Relaxed structures: InAs/Al0.6875Ga0.3125Sb on InAs(110)

Each layer is strained to the substrate's lattice, and an alloy is one quasirandom cell.

A superlattice of the two layers (Al22As32Ga10In32Sb32), relaxed in r2SCAN:
128
Lattice="8.6069 0 0 0 12.172 0 0 0 34.7152" pbc="T T T"
As 2.15 4.464 1.038
As 6.457 4.466 1.04
As 2.153 10.543 1.024
As 6.454 10.543 1.019
In 0.001 5.996 1.089
In 4.303 5.994 1.078
In 0 12.069 1.072
In 4.304 12.069 1.085
As 0 1.403 3.233
As 4.304 1.405 3.24
In 2.151 2.924 3.193
In 6.456 2.925 3.194
As 0 7.496 3.246
As 4.304 7.493 3.238
In 2.152 9.014 3.185
In 6.455 9.014 3.181
As 2.152 10.534 5.348
As 6.455 10.533 5.347
As 2.152 4.446 5.353
As 6.455 4.447 5.353
In 0 5.97 5.393
In 4.304 5.971 5.389
In 0 12.058 5.387
In 4.304 12.057 5.392
As 0 1.406 7.54
As 4.304 1.407 7.542
In 2.152 2.931 7.512
In 6.456 2.931 7.512
As 0 7.494 7.542
As 4.304 7.493 7.54
In 2.152 9.018 7.508
In 6.455 9.018 7.508
As 2.152 4.451 9.669
As 6.455 4.451 9.668
In 0 5.976 9.698
In 4.304 5.976 9.699
As 2.152 10.536 9.666
As 6.455 10.535 9.668
In 0 12.06 9.699
In 4.304 12.06 9.698
In 2.152 2.929 11.819
In 6.455 2.929 11.818
In 2.152 9.016 11.818
In 6.455 9.016 11.821
As 0 1.405 11.859
As 4.304 1.406 11.856
As 0 7.492 11.857
As 4.303 7.491 11.859
As 2.152 4.449 13.973
As 6.455 4.451 13.969
In 0.001 5.971 14.016
In 4.303 5.971 14.021
As 2.152 10.538 13.97
As 6.455 10.538 13.974
In 0 12.059 14.022
In 4.304 12.058 14.017
In 2.151 2.947 16.133
In 6.456 2.947 16.126
In 2.152 9.035 16.128
In 6.455 9.036 16.135
As 4.305 1.418 16.176
As 8.606 1.416 16.185
As 0 7.508 16.171
As 4.304 7.506 16.181
Al 4.306 0.115 18.249
Al 8.603 6.207 18.243
Al 8.604 0.115 18.263
Sb 6.456 4.666 18.347
Al 4.307 6.206 18.256
Sb 2.153 10.756 18.35
Sb 2.15 4.673 18.352
Sb 6.454 10.746 18.366
Sb 0 1.614 20.483
Sb 4.303 1.616 20.462
Al 2.153 3.16 20.53
Al 6.454 3.159 20.529
Sb 4.309 7.707 20.477
Sb 8.6 7.71 20.455
Al 2.149 9.247 20.53
Ga 6.455 9.24 20.539
Al 4.303 0.116 22.663
Ga 8.605 0.108 22.67
Sb 2.158 4.682 22.705
Sb 6.449 4.68 22.706
Ga 4.305 6.215 22.667
Al 8.605 6.218 22.658
Sb 6.461 10.749 22.708
Sb 2.146 10.754 22.714
Sb 8.605 1.619 24.848
Sb 4.304 7.719 24.849
Sb 4.306 1.621 24.856
Al 2.153 3.162 24.886
Al 6.454 3.162 24.884
Sb 0 7.721 24.854
Ga 2.151 9.245 24.884
Ga 6.457 9.245 24.886
Al 4.305 0.108 27.041
Al 8.606 0.108 27.041
Al 4.307 6.209 27.044
Al 8.604 6.212 27.042
Sb 2.149 4.669 27.079
Sb 6.458 4.664 27.077
Sb 2.154 10.743 27.067
Sb 6.454 10.736 27.075
Sb 0 1.617 29.238
Sb 4.303 1.619 29.229
Sb 4.308 7.715 29.238
Sb 8.601 7.718 29.229
Al 2.153 3.163 29.277
Al 6.454 3.162 29.278
Ga 6.455 9.245 29.271
Al 2.15 9.252 29.273
Al 4.304 0.118 31.417
Ga 8.605 0.112 31.412
Ga 4.306 6.209 31.407
Al 8.604 6.211 31.409
Sb 2.158 4.675 31.471
Sb 6.448 4.671 31.475
Sb 6.461 10.749 31.457
Sb 2.145 10.755 31.472
Sb 4.305 1.629 33.591
Sb 8.606 1.627 33.572
Sb 0 7.722 33.586
Sb 4.304 7.718 33.569
Ga 6.456 9.242 33.65
Al 2.153 3.164 33.679
Al 6.454 3.165 33.684
Ga 2.151 9.242 33.658
